Relaxed structures from a DFT study of MoCp(CO)2 adsorbed on Mo(321)

They can include metastable forms and reference structures, such as a clean host or a free molecule. Learned potentials proposed many of the starting structures, and made any amorphous part.

A slab (C7H5Mo100O2), relaxed in rev-vdW-DF2 with the first 45 atoms held:
114
Lattice="13.6343 0 0 -5.9991 12.2436 0 0 0 25" pbc="T T F"
Mo 0 0 6
Mo 2.363 1.36 6
Mo 4.727 2.721 6
Mo 7.09 4.081 6
Mo 9.453 5.442 6
Mo -1.818 6.802 6
Mo 0.545 8.162 6
Mo 2.909 9.523 6
Mo 5.272 10.883 6
Mo 9.271 0.291 6.841
Mo 11.635 1.652 6.841
Mo 0.364 3.012 6.841
Mo 2.727 4.373 6.841
Mo 5.09 5.733 6.841
Mo 7.453 7.093 6.841
Mo -3.818 8.454 6.841
Mo -1.454 9.814 6.841
Mo 0.909 11.175 6.841
Mo 4.908 0.583 7.683
Mo 7.272 1.943 7.683
Mo 9.635 3.304 7.683
Mo -1.636 4.664 7.683
Mo 0.727 6.025 7.683
Mo 3.09 7.385 7.683
Mo 5.454 8.745 7.683
Mo 7.817 10.106 7.683
Mo -3.454 11.466 7.683
Mo 0.545 0.875 8.525
Mo 2.909 2.235 8.525
Mo 5.272 3.595 8.525
Mo 7.635 4.956 8.525
Mo 9.998 6.316 8.525
Mo -1.272 7.677 8.525
Mo 1.091 9.037 8.525
Mo 3.454 10.397 8.525
Mo 5.817 11.758 8.525
Mo 9.817 1.166 9.366
Mo 12.18 2.526 9.366
Mo 0.909 3.887 9.366
Mo 3.272 5.247 9.366
Mo 5.636 6.608 9.366
Mo 7.999 7.968 9.366
Mo -3.272 9.328 9.366
Mo -0.909 10.689 9.366
Mo 1.454 12.049 9.366
Mo 3.091 0.12 10.22
Mo 5.449 1.458 10.184
Mo 7.83 2.839 10.205
Mo 10.187 4.198 10.21
Mo -1.08 5.556 10.217
Mo 1.278 6.91 10.213
Mo 3.634 8.271 10.214
Mo 6.011 9.63 10.216
Mo -5.265 11.005 10.223
Mo 12.393 0.431 11.068
Mo 1.119 1.782 11.076
Mo 3.491 3.135 11.084
Mo 5.828 4.508 11.056
Mo 8.195 5.871 11.093
Mo -3.061 7.228 11.059
Mo -0.694 8.582 11.075
Mo 1.666 9.917 11.069
Mo 4.039 11.295 11.065
Mo 8.018 0.648 11.823
Mo 10.375 2.066 11.909
Mo -0.905 3.43 11.925
Mo 1.496 4.783 11.917
Mo 3.842 6.135 11.893
Mo 6.164 7.522 11.865
Mo 8.555 8.874 11.925
Mo -2.712 10.231 11.909
Mo -0.351 11.575 11.897
Mo 6.059 2.344 12.651
Mo 8.396 3.738 12.747
Mo 3.636 1.008 12.798
Mo 10.734 5.064 12.777
Mo -0.529 6.433 12.766
Mo 1.861 7.772 12.772
Mo 4.195 9.165 12.773
Mo 6.52 10.533 12.774
Mo -4.731 11.867 12.77
Mo 12.852 1.277 13.506
Mo 1.541 2.627 13.482
Mo 8.763 6.743 13.502
Mo -2.554 8.059 13.481
Mo -0.205 9.448 13.501
Mo 2.178 10.772 13.482
Mo 4.564 12.148 13.498
Mo 3.993 3.896 13.606
Mo 6.367 5.341 13.611
Mo 6.168 0.255 14.248
Mo 8.533 1.442 14.202
Mo 2.017 5.59 14.238
Mo -4.534 9.739 14.238
Mo -2.249 11.001 14.247
Mo -0.373 4.263 14.251
Mo 4.337 6.972 14.325
Mo 6.674 8.321 14.266
Mo 10.873 3.023 14.374
C 4.804 2.11 14.611
O 4.261 0.905 15.067
Mo 6.638 3.137 15.067
C 8.687 3.087 15.522
C 7.584 6.44 15.709
H 8.654 6.175 15.831
C 6.552 5.365 15.872
O 9.732 3.557 16.084
C 5.318 6.081 16.253
C 7.062 7.681 16.297
C 5.622 7.482 16.433
H 6.891 4.542 16.579
H 4.49 5.579 16.755
H 7.645 8.367 16.916
H 4.97 8.178 16.963

A slab (C7H5Mo100O2), relaxed in rev-vdW-DF2 with the first 45 atoms held:
114
Lattice="13.6343 0 0 -5.9991 12.2436 0 0 0 25" pbc="T T F"
Mo 0 0 6
Mo 2.363 1.36 6
Mo 4.727 2.721 6
Mo 7.09 4.081 6
Mo 9.453 5.442 6
Mo -1.818 6.802 6
Mo 0.545 8.162 6
Mo 2.909 9.523 6
Mo 5.272 10.883 6
Mo 9.271 0.291 6.841
Mo 11.635 1.652 6.841
Mo 0.364 3.012 6.841
Mo 2.727 4.373 6.841
Mo 5.09 5.733 6.841
Mo 7.453 7.093 6.841
Mo -3.818 8.454 6.841
Mo -1.454 9.814 6.841
Mo 0.909 11.175 6.841
Mo 4.908 0.583 7.683
Mo 7.272 1.943 7.683
Mo 9.635 3.304 7.683
Mo -1.636 4.664 7.683
Mo 0.727 6.025 7.683
Mo 3.09 7.385 7.683
Mo 5.454 8.745 7.683
Mo 7.817 10.106 7.683
Mo -3.454 11.466 7.683
Mo 0.545 0.875 8.525
Mo 2.909 2.235 8.525
Mo 5.272 3.595 8.525
Mo 7.635 4.956 8.525
Mo 9.998 6.316 8.525
Mo -1.272 7.677 8.525
Mo 1.091 9.037 8.525
Mo 3.454 10.397 8.525
Mo 5.817 11.758 8.525
Mo 9.817 1.166 9.366
Mo 12.18 2.526 9.366
Mo 0.909 3.887 9.366
Mo 3.272 5.247 9.366
Mo 5.636 6.608 9.366
Mo 7.999 7.968 9.366
Mo -3.272 9.328 9.366
Mo -0.909 10.689 9.366
Mo 1.454 12.049 9.366
Mo 3.105 0.096 10.185
Mo 5.468 1.477 10.22
Mo 7.819 2.84 10.23
Mo 10.198 4.199 10.225
Mo -1.075 5.554 10.233
Mo 1.27 6.915 10.22
Mo 3.644 8.275 10.213
Mo 6.003 9.632 10.213
Mo -5.268 10.982 10.208
Mo 1.101 1.758 11.013
Mo 12.373 0.415 11.059
Mo 3.454 3.143 11.09
Mo 5.843 4.503 11.074
Mo 8.224 5.859 11.075
Mo -3.042 7.218 11.088
Mo -0.694 8.579 11.088
Mo 1.669 9.945 11.072
Mo 4.015 11.311 11.061
Mo 8.011 0.72 11.923
Mo 10.382 2.089 11.908
Mo -0.855 3.411 11.934
Mo 1.481 4.817 11.922
Mo 3.831 6.191 11.888
Mo 6.209 7.507 11.911
Mo 8.562 8.846 11.898
Mo -2.697 10.213 11.904
Mo -0.315 11.577 11.895
Mo 3.676 0.95 12.662
Mo 6.536 10.503 12.749
Mo -4.748 11.825 12.667
Mo 8.366 3.715 12.785
Mo 10.787 5.062 12.795
Mo -0.496 6.397 12.832
Mo 1.819 7.843 12.765
Mo 4.171 9.161 12.768
Mo 5.988 2.364 12.865
Mo 12.796 1.229 13.475
Mo 4.013 4.044 13.53
Mo 6.355 5.355 13.484
Mo 8.729 6.7 13.488
Mo -2.573 8.097 13.502
Mo -0.175 9.454 13.515
Mo 2.188 10.777 13.503
Mo 4.496 12.121 13.483
Mo 1.595 2.34 13.554
Mo 8.564 1.524 14.247
Mo 10.935 2.925 14.248
Mo 4.322 6.998 14.227
Mo 6.762 8.359 14.232
Mo -2.189 11.134 14.244
Mo 6.211 0.274 14.301
Mo -0.311 4.168 14.329
Mo 2.102 5.668 14.28
Mo -4.638 9.706 14.255
C 2.326 0.545 14.605
C 2.507 3.547 15.043
O -4.062 11.596 15.23
Mo 3.828 1.846 15.299
O 1.529 4.245 15.738
H 6.411 0.52 16.592
C 5.458 1.071 16.741
H 6.134 3.221 16.762
C 5.356 2.49 16.968
C 4.206 0.483 17.144
H -2.021 11.662 17.153
C 4.047 2.762 17.444
C 3.332 1.527 17.555
H 3.643 3.746 17.667
H 2.303 1.41 17.885

A slab (C7H5Mo100O2), relaxed in rev-vdW-DF2 with the first 45 atoms held:
114
Lattice="13.6343 0 0 -5.9991 12.2436 0 0 0 25" pbc="T T F"
Mo 0 0 6
Mo 2.363 1.36 6
Mo 4.727 2.721 6
Mo 7.09 4.081 6
Mo 9.453 5.442 6
Mo -1.818 6.802 6
Mo 0.545 8.162 6
Mo 2.909 9.523 6
Mo 5.272 10.883 6
Mo 9.271 0.291 6.841
Mo 11.635 1.652 6.841
Mo 0.364 3.012 6.841
Mo 2.727 4.373 6.841
Mo 5.09 5.733 6.841
Mo 7.453 7.093 6.841
Mo -3.818 8.454 6.841
Mo -1.454 9.814 6.841
Mo 0.909 11.175 6.841
Mo 4.908 0.583 7.683
Mo 7.272 1.943 7.683
Mo 9.635 3.304 7.683
Mo -1.636 4.664 7.683
Mo 0.727 6.025 7.683
Mo 3.09 7.385 7.683
Mo 5.454 8.745 7.683
Mo 7.817 10.106 7.683
Mo -3.454 11.466 7.683
Mo 0.545 0.875 8.525
Mo 2.909 2.235 8.525
Mo 5.272 3.595 8.525
Mo 7.635 4.956 8.525
Mo 9.998 6.316 8.525
Mo -1.272 7.677 8.525
Mo 1.091 9.037 8.525
Mo 3.454 10.397 8.525
Mo 5.817 11.758 8.525
Mo 9.817 1.166 9.366
Mo 12.18 2.526 9.366
Mo 0.909 3.887 9.366
Mo 3.272 5.247 9.366
Mo 5.636 6.608 9.366
Mo 7.999 7.968 9.366
Mo -3.272 9.328 9.366
Mo -0.909 10.689 9.366
Mo 1.454 12.049 9.366
Mo 3.098 0.123 10.221
Mo 5.46 1.468 10.193
Mo 7.834 2.837 10.218
Mo 10.175 4.185 10.237
Mo -1.081 5.555 10.214
Mo 1.275 6.91 10.212
Mo 3.641 8.271 10.212
Mo 6.01 9.631 10.214
Mo -5.263 11 10.214
Mo 12.394 0.431 11.056
Mo 1.12 1.779 11.066
Mo 3.496 3.134 11.084
Mo 5.847 4.503 11.093
Mo 8.202 5.871 11.082
Mo -3.054 7.226 11.064
Mo -0.698 8.579 11.077
Mo 1.667 9.925 11.065
Mo 4.036 11.294 11.063
Mo 8.027 0.671 11.895
Mo -0.884 3.435 11.892
Mo 1.497 4.782 11.918
Mo 3.839 6.163 11.9
Mo 6.196 7.534 11.894
Mo 8.566 8.869 11.907
Mo -2.717 10.232 11.906
Mo -0.354 11.571 11.897
Mo 10.363 2.056 11.956
Mo 6.075 2.31 12.679
Mo 3.628 1.002 12.76
Mo 10.765 5.09 12.761
Mo -0.526 6.431 12.768
Mo 1.825 7.786 12.764
Mo 4.179 9.146 12.767
Mo 6.546 10.513 12.757
Mo -4.732 11.87 12.754
Mo 8.383 3.744 12.923
Mo 12.877 1.268 13.495
Mo 1.541 2.632 13.478
Mo 8.709 6.722 13.479
Mo -2.564 8.065 13.482
Mo -0.216 9.461 13.5
Mo 2.167 10.768 13.475
Mo 4.615 12.078 13.476
Mo 4.004 3.881 13.613
Mo 6.308 5.371 13.553
Mo -0.385 4.251 14.245
Mo 2.039 5.583 14.232
Mo 4.34 6.95 14.225
Mo 6.715 8.334 14.211
Mo -4.54 9.708 14.236
Mo -2.278 11.027 14.247
Mo 6.153 0.235 14.293
Mo 10.949 2.97 14.278
Mo 8.496 1.192 14.39
C 4.771 2.045 14.535
C 8.558 3.209 14.923
O 4.245 0.842 15.099
Mo 6.42 3.216 15.276
O 9.519 2.825 15.781
H 6.008 5.908 16.753
H 3.98 4.11 16.85
C 5.032 3.9 17.027
C 6.1 4.844 16.953
C 7.308 4.151 17.242
H 8.304 4.584 17.259
C 5.582 2.629 17.374
H 5.021 1.705 17.487
C 6.989 2.781 17.504
H 7.704 1.999 17.746

A slab (C7H5Mo100O2), relaxed in rev-vdW-DF2 with the first 45 atoms held:
114
Lattice="13.6343 0 0 -5.9991 12.2436 0 0 0 25" pbc="T T F"
Mo 0 0 6
Mo 2.363 1.36 6
Mo 4.727 2.721 6
Mo 7.09 4.081 6
Mo 9.453 5.442 6
Mo -1.818 6.802 6
Mo 0.545 8.162 6
Mo 2.909 9.523 6
Mo 5.272 10.883 6
Mo 9.271 0.291 6.841
Mo 11.635 1.652 6.841
Mo 0.364 3.012 6.841
Mo 2.727 4.373 6.841
Mo 5.09 5.733 6.841
Mo 7.453 7.093 6.841
Mo -3.818 8.454 6.841
Mo -1.454 9.814 6.841
Mo 0.909 11.175 6.841
Mo 4.908 0.583 7.683
Mo 7.272 1.943 7.683
Mo 9.635 3.304 7.683
Mo -1.636 4.664 7.683
Mo 0.727 6.025 7.683
Mo 3.09 7.385 7.683
Mo 5.454 8.745 7.683
Mo 7.817 10.106 7.683
Mo -3.454 11.466 7.683
Mo 0.545 0.875 8.525
Mo 2.909 2.235 8.525
Mo 5.272 3.595 8.525
Mo 7.635 4.956 8.525
Mo 9.998 6.316 8.525
Mo -1.272 7.677 8.525
Mo 1.091 9.037 8.525
Mo 3.454 10.397 8.525
Mo 5.817 11.758 8.525
Mo 9.817 1.166 9.366
Mo 12.18 2.526 9.366
Mo 0.909 3.887 9.366
Mo 3.272 5.247 9.366
Mo 5.636 6.608 9.366
Mo 7.999 7.968 9.366
Mo -3.272 9.328 9.366
Mo -0.909 10.689 9.366
Mo 1.454 12.049 9.366
Mo 3.098 0.117 10.212
Mo 5.459 1.471 10.221
Mo 7.823 2.833 10.222
Mo 10.189 4.194 10.217
Mo -1.085 5.558 10.216
Mo 1.275 6.902 10.194
Mo 3.656 8.274 10.217
Mo 6.005 9.638 10.225
Mo -5.257 11 10.217
Mo 12.4 0.421 11.066
Mo 1.13 1.787 11.082
Mo 3.491 3.138 11.088
Mo 5.856 4.494 11.074
Mo 8.204 5.862 11.066
Mo -3.066 7.218 11.067
Mo -0.698 8.571 11.055
Mo 1.646 9.939 11.071
Mo 4.039 11.309 11.057
Mo 7.989 0.737 11.914
Mo 10.387 2.064 11.911
Mo -0.895 3.428 11.906
Mo 1.479 4.788 11.902
Mo 3.865 6.128 11.888
Mo 6.205 7.505 11.916
Mo 8.562 8.882 11.901
Mo -2.683 10.214 11.918
Mo -0.341 11.589 11.894
Mo -0.562 6.449 12.75
Mo 1.874 7.787 12.665
Mo 3.689 0.992 12.783
Mo 5.981 2.347 12.794
Mo 8.346 3.703 12.777
Mo 10.721 5.066 12.759
Mo 6.553 10.52 12.77
Mo -4.698 11.877 12.767
Mo 4.2 9.153 12.853
Mo 12.903 1.254 13.489
Mo 1.604 2.656 13.5
Mo 4.008 4.014 13.507
Mo 6.381 5.314 13.507
Mo 8.695 6.673 13.494
Mo -2.642 8.08 13.476
Mo 2.286 10.819 13.454
Mo 4.554 12.151 13.486
Mo -0.165 9.321 13.68
Mo 8.508 1.531 14.202
Mo 10.933 2.908 14.236
Mo -0.454 4.209 14.241
Mo 1.971 5.702 14.235
Mo 6.764 8.312 14.239
Mo -4.578 9.697 14.24
Mo -2.215 11.046 14.231
Mo 4.409 7.041 14.29
Mo 6.13 0.029 14.365
C 0.532 7.441 14.577
O 0.016 6.235 15.076
C 1.065 10.395 15.214
Mo 2.128 8.568 15.324
O 0.643 11.286 16.103
H 4.627 6.967 16.502
C 3.715 7.593 16.675
H 4.561 9.676 16.831
H 2.125 6.029 17.037
C 3.731 8.995 17.006
C 2.426 7.077 17.07
C 2.459 9.336 17.528
C 1.647 8.159 17.569
H 2.135 10.334 17.811
H 0.62 8.104 17.92
